Relaxed structures: amorphous H41B30C15N14 at 1.856 g/cm³

A learned potential made each cell by melting and quenching, and DFT then relaxed it at 0 K.

A cell of the glass, at a fixed density (B42C21H58N20), relaxed in r2SCAN+rVV10:
141
Lattice="9.7778 0 0 0 9.7778 0 0 0 9.7778" pbc="T T T"
N 5.048 8.95 0.105
H 6.236 1.232 0.292
H 0.889 7.997 0.281
B 3.972 0.073 0.385
B 4.622 3.767 0.372
C 1.515 8.883 0.437
B 8.003 9.547 0.373
H 1.686 3.06 0.498
H 8.562 4.733 0.621
H 2.347 6.165 0.581
C 5.087 5.357 0.697
H 6.18 5.424 0.771
B 8.938 3.622 0.881
C 9.248 0.725 1.226
H 7.619 7.594 1.176
B 5.743 8.423 1.256
H 5.481 1.966 1.399
H 6.989 2.755 1.35
N 7.262 8.519 1.435
C 1.731 3.459 1.503
H 2.368 4.331 1.492
B 0.541 9.493 1.586
C 4.722 2.694 1.694
H 4.647 5.632 1.654
B 2.304 9.041 1.737
C 3.501 0.263 1.877
B 3.519 1.789 1.941
N 7.869 2.897 1.877
N 0.392 3.753 1.991
H 3.958 7.446 2.074
B 8.318 1.399 2.225
H 5.721 0.323 2.404
N 2.247 2.46 2.436
C 4.874 7.911 2.414
H 1.541 1.721 2.506
B 0.02 5.053 2.547
N 0.872 6.167 2.647
H 0.171 3.061 2.709
B 4.716 9.466 2.657
B 0.313 7.493 2.845
C 1.226 8.757 2.809
B 7.491 4.008 2.866
N 8.479 5.056 3.047
B 7.753 8.717 2.962
H 5.373 7.289 3.138
B 5.146 3.061 3.184
N 8.701 7.555 3.212
B 2.148 5.925 3.273
C 7.945 0.477 3.404
N 6.215 4.145 3.444
H 2.844 6.856 3.442
H 5.721 1.985 3.647
B 8.123 6.311 3.579
N 2.534 4.682 3.786
H 8.913 0.439 3.934
B 2.454 3.137 3.884
H 6.74 8.341 3.983
H 5.206 9.694 3.997
H 2.07 0.635 4.214
H 7.233 0.793 4.163
B 1.783 9.16 4.167
N 3.996 3.086 4.288
B 5.957 5.255 4.295
B 3.777 4.531 4.428
H 8.694 2.856 4.566
N 7.077 6.213 4.621
C 4.587 0.389 4.828
B 4.965 1.99 4.811
N 4.68 5.559 4.842
B 3.105 0.038 4.963
B 6.764 7.633 5.133
B 1.511 2.666 5.212
H 9.724 4.156 5.209
H 0.996 8.775 5.191
C 9.423 3.122 5.329
H 7.574 5.744 5.399
B 4.28 6.832 5.439
H 9.329 0.77 5.486
H 6.999 2.164 5.607
H 2.134 6.343 5.601
H 7.71 8.067 5.706
B 2.219 8.572 5.701
B 0.219 1.66 5.871
C 5.995 2.47 5.888
N 5.439 7.675 5.864
H 9.24 6.829 6.001
C 2.809 7.124 5.952
H 6.544 9.682 6.028
H 6.02 3.547 6.069
B 5.38 9.357 6.062
H 1.649 3.821 6.178
B 1.806 1.466 6.321
C 2.542 0.113 6.455
H 0.353 5.471 6.733
H 5.809 2.006 6.85
B 9.053 2.782 6.885
B 2.137 2.935 6.947
C 9.655 6.43 6.934
H 7.189 5.036 7.043
H 2.824 7.017 7.037
H 9.657 9.028 7.012
H 8.001 2.387 7.234
H 0.681 7.11 7.208
H 4.132 5.66 7.264
B 5.615 7.113 7.325
H 3.151 3.362 7.401
H 9.217 3.928 7.425
B 0.726 1.917 7.516
N 4.84 9.532 7.453
B 3.524 0.212 7.616
N 4.8 6.12 7.869
H 5.264 3.851 8.028
C 7.605 5.257 8.035
C 8.634 6.368 8.069
B 9.495 9.396 8.12
N 6.51 7.884 8.165
B 0.299 3.409 8.278
H 7.956 4.316 8.417
H 0.852 4.456 8.408
B 7.885 7.719 8.37
H 6.662 0.591 8.51
B 5.552 8.933 8.533
N 0.516 0.822 8.563
H 5.16 2.216 8.604
H 2.243 5.548 8.704
H 6.768 5.507 8.664
C 5.45 3.222 8.897
C 3.136 0.766 9.049
H 3.2 1.86 8.989
H 6.533 3.217 9.013
H 9.238 6.204 8.981
H 2.594 7.241 8.998
N 8.643 8.779 9.019
B 1.742 0.195 9.18
H 7.652 1.73 9.199
B 4.326 5.936 9.285
C 2.788 6.231 9.364
C 7.067 0.865 9.49
N 9.441 2.857 9.536
B 9.638 1.501 9.736
H 3.476 3.783 9.741

A cell of the glass, at a fixed density (B42C21H57N19), relaxed in r2SCAN+rVV10:
139
Lattice="9.7308 0 0 0 9.7308 0 0 0 9.7308" pbc="T T T"
H 6.907 1.607 0.12
N 3.811 0.394 0.157
H 5.82 8.237 0.323
C 6.647 0.604 0.454
H 2.183 0.969 0.533
H 4.887 2.179 0.484
N 4.441 4.988 0.483
N 2.206 8.261 0.512
B 2.202 6.816 0.585
B 8.034 3.336 0.706
B 5.953 4.848 0.691
B 6.747 6.352 0.73
B 5.055 0.849 0.828
H 1.321 3.89 0.784
N 1.214 0.828 0.912
H 2.575 2.931 1.045
N 6.648 3.609 0.974
H 9.704 5.244 1.062
B 8.942 7.974 1.137
B 1.266 9.102 1.282
B 0.694 2.084 1.497
N 1.704 3.264 1.5
H 1.291 6.458 1.501
N 8.075 6.743 1.466
H 6.18 2.955 1.602
C 8.95 2.514 1.726
B 3.712 5.178 1.696
B 6.533 0.266 1.929
H 8.338 1.629 1.91
B 9.051 5.725 1.925
B 2.242 6.008 2.183
C 0.193 8.474 2.203
N 5.32 0.918 2.34
H 4.473 8.094 2.412
B 7.139 7.298 2.606
H 8.93 3.09 2.66
H 4.376 3.327 2.732
B 2.183 4.244 2.655
H 6.63 4.957 2.74
H 2.908 8.826 2.679
C 7.292 8.877 2.76
C 3.775 4.222 2.899
B 8.793 9.293 2.925
H 2.514 6.851 2.959
H 0.497 7.757 2.963
C 3.899 8.697 3.122
B 4.413 0.412 3.336
N 9.334 5.471 3.284
H 1.456 1.595 3.413
H 7.157 2.694 3.358
B 6.459 5.973 3.379
H 1.47 3.987 3.662
B 1.027 5.348 3.664
H 6.827 9.148 3.69
C 9.105 0.592 4.042
H 3.752 8.134 4.04
H 5.832 3.566 4.105
B 4.079 5.195 4.056
B 8.105 5.349 4.125
H 1.655 8.434 4.076
H 3.343 2.131 4.192
H 8.188 1.135 4.348
B 0.643 1.574 4.301
C 6.776 3.07 4.302
N 5.318 5.846 4.346
C 3.918 1.267 4.531
H 5.698 8.037 4.519
H 6.548 2.206 4.927
C 7.768 4.026 4.998
N 1.498 5.872 4.959
H 4.749 1.709 5.076
B 2.943 5.864 5.071
H 8.06 6.331 5.109
C 1.361 8.523 5.111
H 3.309 0.717 5.243
H 1.325 3.56 5.229
B 0.506 0.115 5.257
B 8.627 9.403 5.295
H 5.787 9.632 5.272
C 0.582 2.791 5.399
C 6.067 8.58 5.376
B 8.821 3.021 5.643
C 7.55 8.461 5.625
H 2.298 8.831 5.602
B 1.087 7.094 5.747
B 5.12 6.187 5.755
H 7.186 4.37 5.88
H 4.25 3.413 5.986
N 3.719 6.618 6.042
B 1.083 1.502 6.09
B 8.139 7.08 6.144
H 9.403 7.088 6.203
H 5.518 8.252 6.256
H 7.231 1.752 6.683
C 8.315 1.92 6.658
B 9.273 0.52 6.778
H 0.921 4.404 6.823
B 6.231 5.671 6.94
B 7.886 9.251 6.916
H 3.2 4.961 7.134
N 1.632 7.012 7.15
B 3.079 7.346 7.103
H 2.848 0.593 7.233
B 4.274 3.293 7.181
H 9.389 5.373 7.151
C 1.931 1.168 7.342
H 5.05 1.222 7.266
H 6.058 4.591 7.444
C 7.418 6.507 7.451
N 0.444 4.89 7.601
H 8.524 2.292 7.667
H 4.557 8.865 7.677
N 3.577 4.342 7.841
H 1.05 8.999 7.756
C 0.76 0.31 7.905
H 2.164 2.05 7.933
C 4.904 2.09 7.918
N 6.992 9.067 7.974
B 1.463 6 8.054
C 3.819 8.201 8.134
H 5.922 2.385 8.214
H 8.047 6.006 8.191
B 6.779 7.677 8.305
B 0.03 3.896 8.636
H 4.462 7.427 8.592
H 7.768 4.442 8.712
H 9.133 8.133 8.792
H 0.874 3.136 8.947
B 3.499 4.997 9.113
N 8.498 3.926 9.198
N 2.285 5.835 9.244
B 0.059 0.459 9.31
B 4.113 1.766 9.274
B 7.471 9.424 9.303
H 9.097 1.433 9.368
B 3.255 8.911 9.395
H 3.195 2.533 9.482
N 6.245 7.43 9.61
C 8.895 8.839 9.609

A cell of the glass, at a fixed density (B42C21H57N19), relaxed in r2SCAN+rVV10:
139
Lattice="9.7308 0 0 0 9.7308 0 0 0 9.7308" pbc="T T T"
B 8.105 4.901 0.084
H 7.848 7.489 0.068
H 5.65 8.769 0.061
B 8.371 9.499 0.07
B 4.685 1.012 0.225
N 9.391 0.666 0.425
C 1.855 3.143 0.361
N 0.99 7.099 0.405
B 3.536 8.302 0.62
B 0.439 3.735 0.689
N 8.213 8.184 0.723
B 3.207 3.989 0.759
H 2.356 9.038 0.777
H 9.303 2.778 0.872
H 1.458 6.545 1.127
C 3.523 1.378 1.196
H 3.008 5.085 1.178
B 4.643 2.746 1.279
B 2.276 2.236 1.498
C 7.824 5.511 1.473
B 9.429 7.577 1.53
B 0.409 0.385 1.643
H 5.442 5.46 1.684
B 6.423 6.137 1.676
H 7.308 2.706 1.787
B 7.127 8.489 1.754
H 0.352 3.932 1.861
H 7.665 4.539 1.979
H 0.139 5.576 2.118
H 3.422 6.622 2.064
N 6.232 7.5 2.087
C 3.674 7.698 2.114
H 7.073 9.61 2.147
C 8.994 6.223 2.202
C 1.368 1.349 2.386
C 0.186 8.784 2.424
B 2.819 0.763 2.473
C 5.348 3.075 2.649
C 6.806 2.639 2.753
H 2.881 8.08 2.76
H 5.275 4.14 2.878
B 4.996 7.571 2.905
H 6.918 1.599 3.058
H 1.023 8.566 3.089
H 9.079 8.959 3.13
H 2.008 5.313 3.302
H 5.46 0.812 3.357
H 0.927 1.504 3.365
H 4.79 2.586 3.439
H 7.343 3.256 3.471
H 9.417 4.072 3.566
B 8.597 6.107 3.735
H 2.033 6.924 3.95
B 3.422 0.536 4.044
H 7.533 6.489 4.02
H 2.2 2.518 4.149
C 4.981 0.357 4.216
H 3.385 5.824 4.246
C 2.301 5.893 4.193
H 5.277 9.05 4.158
H 8.757 2.038 4.266
C 8.869 4.662 4.307
H 5.364 5.984 4.265
C 5.324 7.083 4.376
H 6.379 7.334 4.487
N 2.884 2.076 4.755
H 0.528 2.384 5.047
H 3.833 4.164 5.036
B 0.045 5.76 5.028
N 2.463 9.574 5.062
C 9.185 2.324 5.229
B 3.933 2.996 5.18
H 1.568 4.27 5.253
H 8.24 7.833 5.265
H 6.773 1.167 5.403
C 1.514 5.351 5.39
B 9.256 7.244 5.43
B 5.484 1.026 5.535
B 8.785 3.823 5.523
H 6.487 4.834 5.469
B 2.263 1.058 5.724
C 4.73 7.43 5.728
B 2.072 8.346 5.66
N 5.033 2.407 5.787
H 0.211 9.208 5.819
H 9.025 1.488 5.897
H 4.872 8.504 5.89
N 0.61 8.287 6.013
H 7.767 8.925 6.131
B 3.271 7.278 6.187
C 6.173 4.611 6.499
H 5.392 6.968 6.463
H 5.467 0.348 6.621
B 5.962 3.106 6.585
H 5.246 5.157 6.629
B 6.841 0.962 6.727
H 2.886 3.757 6.755
N 7.841 9.711 6.769
N 8.764 4.504 6.879
B 8.997 6.139 6.925
N 1.767 1.307 7.037
B 1.793 5.534 7.013
N 6.799 2.239 7.412
N 3.091 6.364 7.364
H 9.049 1.97 7.508
B 1.301 2.591 7.49
C 2.095 3.928 7.498
B 7.325 4.946 7.5
H 3.908 5.774 7.514
B 0.635 8.05 7.567
H 8.238 9.386 7.63
N 7.722 6.376 7.714
N 0.625 6.467 7.7
B 9.388 3.963 8.051
H 6.507 8.265 8.127
H 9.302 8.355 8.091
N 9.631 2.493 8.173
B 6.644 7.101 8.213
B 1.923 0.485 8.287
H 2.996 6.896 8.264
N 1.71 8.819 8.348
H 4.552 9.163 8.528
H 3.376 2.262 8.676
B 6.704 2.729 8.816
B 2.797 3.423 8.869
N 7.021 4.28 8.938
N 5.629 6.332 8.957
H 7.463 0.123 9.134
B 0.496 6.116 9.119
B 5.671 4.93 9.219
H 4.807 6.844 9.267
C 9.577 4.745 9.35
B 2.517 1.638 9.5
H 7.901 2.195 9.546
B 4.587 3.691 9.542
B 9.161 2.019 9.592
C 5.421 2.318 9.605
B 2.068 8.102 9.599
C 4.664 9.199 9.63

A cell of the glass, at a fixed density (B42C21H58N20), relaxed in r2SCAN+rVV10:
141
Lattice="9.7778 0 0 0 9.7778 0 0 0 9.7778" pbc="T T T"
H 6.429 3.538 0.03
B 0.926 9.038 0.006
H 8.434 6.944 0.246
H 5.408 9.763 0.157
H 3.359 9.441 0.289
B 7.524 3.473 0.442
C 3.756 8.425 0.397
C 7.627 9.562 0.388
N 8.174 2.177 0.575
B 5.271 8.602 0.585
C 0.795 3.401 0.709
C 7.403 6.953 0.659
B 4.911 2.071 0.787
B 0.714 6.324 0.772
N 8.227 4.574 0.869
B 1.638 4.835 0.86
B 7.225 1.108 0.964
N 3.93 3.11 0.988
B 1.519 7.805 1.135
B 7.259 5.596 1.22
B 7.06 8.345 1.218
H 8.924 2.255 1.278
H 1.287 2.624 1.293
B 9.519 4.19 1.44
H 9.455 6.406 1.588
C 3.019 7.879 1.584
B 0.319 9.055 1.579
C 5.958 1.506 1.758
H 3.405 6.784 1.764
H 9.096 8.289 1.989
C 5.883 8.591 2.128
H 1.628 0.874 2.159
B 3.241 3.385 2.224
N 6.287 5.138 2.172
B 0.283 7.391 2.209
B 5.239 0.183 2.262
N 2.342 4.63 2.367
C 0.678 0.474 2.52
H 9.75 1.301 2.512
H 6.131 2.218 2.569
H 5.412 7.754 2.646
N 3.877 0.25 2.703
B 3.438 5.576 2.789
N 9.657 4.267 2.878
B 5.066 5.138 2.895
B 3.21 8.759 2.875
H 7.787 0.448 3.081
B 6.882 4.442 3.282
N 3.388 2.631 3.401
B 1.203 4.445 3.391
H 0.806 0.2 3.562
B 3.623 1.248 3.703
B 8.495 4.092 3.702
H 3.232 6.24 3.746
H 7.643 6.588 3.829
C 0.426 7.166 3.752
C 7.914 0.636 4.148
N 2.694 8.435 4.149
H 3.012 3.102 4.219
N 5.69 4.599 4.218
H 9.656 6.325 4.161
H 9.721 8.046 4.221
H 8.816 1.214 4.307
H 6.674 2.363 4.326
H 5.791 0.866 4.526
B 1.809 7.344 4.457
H 6.502 7.703 4.482
H 8.064 9.438 4.613
C 6.737 1.354 4.733
C 7.108 6.831 4.749
N 1.398 4.391 4.796
N 3.523 0.812 5.049
H 1.153 1.476 5.08
N 8.761 3.815 5.054
B 6.189 5.704 5.273
B 2.97 9.272 5.304
H 0.264 0.018 5.518
B 5.328 3.91 5.526
H 7.835 7.162 5.49
B 0.296 3.866 5.584
H 8 3.626 5.691
N 2.076 6.65 5.689
H 5.543 9.105 5.68
H 6.813 1.454 5.81
B 2.119 5.243 5.775
C 0.755 0.906 5.928
N 4.492 2.937 6.039
B 3.678 1.752 6.137
H 9.735 1.5 6.358
H 7.162 8.964 6.38
C 5.712 5.039 6.52
C 6.095 8.844 6.583
N 2.505 8.896 6.606
H 0.451 3.619 6.715
B 2.228 7.534 6.849
H 5.916 7.785 6.765
H 9.423 5.844 6.931
H 8.453 2.636 6.988
B 4.145 4.036 6.993
C 2.73 4.652 7.029
B 1.828 0.477 7.073
H 2.241 3.692 7.25
N 2.917 1.514 7.269
H 9.738 8.609 7.319
H 7.904 1.019 7.35
H 7.819 6.274 7.47
H 5.76 0.947 7.554
C 8.025 2.019 7.763
C 8.754 5.818 7.798
C 5.663 9.663 7.773
H 4.587 9.509 7.908
H 7.023 2.404 7.964
H 8.543 4.783 8.046
B 5.455 5.161 7.989
H 1.21 0.389 8.051
H 3.123 1.881 8.184
N 2.048 6.87 8.157
H 4.586 7.019 8.166
B 2.486 5.528 8.274
H 5.271 3.033 8.439
H 0.298 3.858 8.485
N 4.704 3.877 8.453
H 6.99 7.917 8.476
B 9.7 8.388 8.483
H 1.333 2.482 8.602
C 5.22 6.407 8.822
H 8.591 7.975 8.761
B 9.403 6.707 8.892
B 8.976 2.023 9.024
H 9.54 0.845 9.115
C 0.486 2.968 9.086
B 6.356 9.214 9.145
B 1.171 7.402 9.198
H 3.471 7.94 9.253
B 6.314 7.392 9.356
H 4.899 1.623 9.452
H 1.677 0.152 9.645
B 3.72 3.946 9.604
N 2.69 4.88 9.558
H 4.594 6.157 9.679
B 9.089 9.557 9.664

A cell of the glass, at a fixed density (B43C21H57N20), relaxed in r2SCAN+rVV10:
141
Lattice="9.8083 0 0 0 9.8083 0 0 0 9.8083" pbc="T T T"
H 0.844 6.011 0.015
H 9.058 5.041 0.116
B 4.877 7.787 0.081
B 1.695 2.949 0.208
H 3.064 8.725 0.231
B 3.51 2.643 0.289
H 5.666 3.371 0.298
B 7.957 0.455 0.548
H 5.181 5.765 0.613
C 5.844 6.636 0.578
H 1.521 0.46 0.688
N 8.61 1.772 0.7
C 8.433 4.357 0.683
B 9.497 8.564 0.71
H 7.452 4.826 0.796
B 4.273 0.31 1.043
C 1.223 6.347 0.976
H 2.306 6.275 0.984
C 3.866 8.594 0.972
C 0.803 7.719 1.352
N 8.396 9.165 1.405
C 2.652 3.007 1.526
H 6.133 6.838 1.602
H 8.948 1.881 1.698
H 8.868 4.24 1.68
H 0.852 5.638 1.726
H 8.474 6.284 1.699
H 5.511 3.621 1.928
H 2.42 2.076 2.049
C 1.602 8.411 2.19
N 4.439 0.935 2.309
H 4.444 1.946 2.278
B 7.705 8.239 2.281
B 3.143 8.363 2.341
H 6.734 4.755 2.387
H 6.101 9.625 2.397
H 6.401 1.646 2.634
B 2.711 4.093 2.607
C 8.335 6.853 2.608
H 1.218 9.352 2.591
H 0.714 2.036 2.67
N 3.463 5.321 2.723
C 5.849 4.229 2.767
C 6.39 8.732 2.929
H 9.344 6.95 3.003
B 4.836 5.367 3.099
H 0.077 0.624 3.204
N 9.758 1.632 3.203
H 2.912 6.006 3.243
H 7.731 6.251 3.281
B 3.839 0.388 3.483
N 6.874 1.995 3.458
B 5.193 7.956 3.506
C 3.817 8.646 3.724
B 6.527 3.314 3.834
N 1.898 3.746 3.806
C 5.334 6.523 4.055
B 7.202 9.227 4.15
B 7.542 1.025 4.217
B 0.727 4.493 4.279
H 6.367 6.276 4.287
H 9.566 8.952 4.251
B 2.107 2.494 4.408
C 3.159 1.375 4.471
N 0.872 5.909 4.545
B 9.609 2.229 4.597
N 9.349 3.742 4.568
B 2.886 8.143 4.886
B 9.005 8.131 4.904
H 3.726 3.876 5.024
B 9.475 6.524 5.109
B 1.977 0.653 5.221
B 4.399 1.939 5.237
N 6.916 3.808 5.199
B 8.23 4.403 5.219
N 7.661 8.399 5.235
N 8.417 1.496 5.319
N 4.551 3.349 5.306
B 4.473 6.263 5.325
N 1.111 1.965 5.431
N 3.11 6.746 5.432
H 5.745 0.18 5.518
H 7.129 7.593 5.535
C 1.831 9.042 5.47
B 1.907 5.993 5.611
B 5.637 4.201 5.744
N 8.494 5.69 5.807
H 8.733 0.729 5.914
H 7.908 2.183 5.879
C 5.33 1.014 6.086
H 1.021 8.662 6.084
N 5.219 5.45 6.3
H 5.16 8.151 6.342
H 6.132 1.546 6.6
H 3.11 1.567 6.786
B 1.264 2.543 6.846
H 4.742 0.514 6.866
N 1.36 5.42 6.881
H 8.71 2.869 7.225
B 0.855 4.172 7.187
B 8.289 6.056 7.176
B 5.942 6.258 7.2
H 3.401 3.092 7.301
C 5.604 7.781 7.274
N 2.725 2.326 7.357
H 6.501 8.394 7.411
H 0.154 0.311 7.584
B 0.921 6.663 7.624
H 2.091 8.494 7.562
N 9.346 6.922 7.676
B 9.649 2.885 7.944
H 3.216 4.861 7.908
B 0.628 1.27 8.119
C 7.081 5.668 8.084
H 5.143 3.18 8.156
H 9.792 4.233 8.161
H 6.894 4.591 8.152
C 1.995 7.6 8.188
H 7.493 0.626 8.303
H 4.141 9.026 8.254
B 3.409 6.996 8.353
H 9.09 7.621 8.364
C 4.587 8.039 8.381
B 2.672 1.719 8.747
H 4.697 5.181 8.747
C 3.667 5.49 8.662
H 7.434 2.865 8.889
H 1.654 8.019 9.137
H 6.728 9.026 9.079
C 6.942 0.281 9.196
B 5.643 1.102 9.241
B 5.055 2.747 9.284
H 1.541 3.957 9.401
B 7.04 6.442 9.431
H 9.643 8.894 9.374
B 4.114 1.226 9.456
B 1.337 1.244 9.635
B 0.013 2.151 9.553
H 3.189 5.214 9.605
H 7.975 7.162 9.673
B 8.205 3.011 9.76
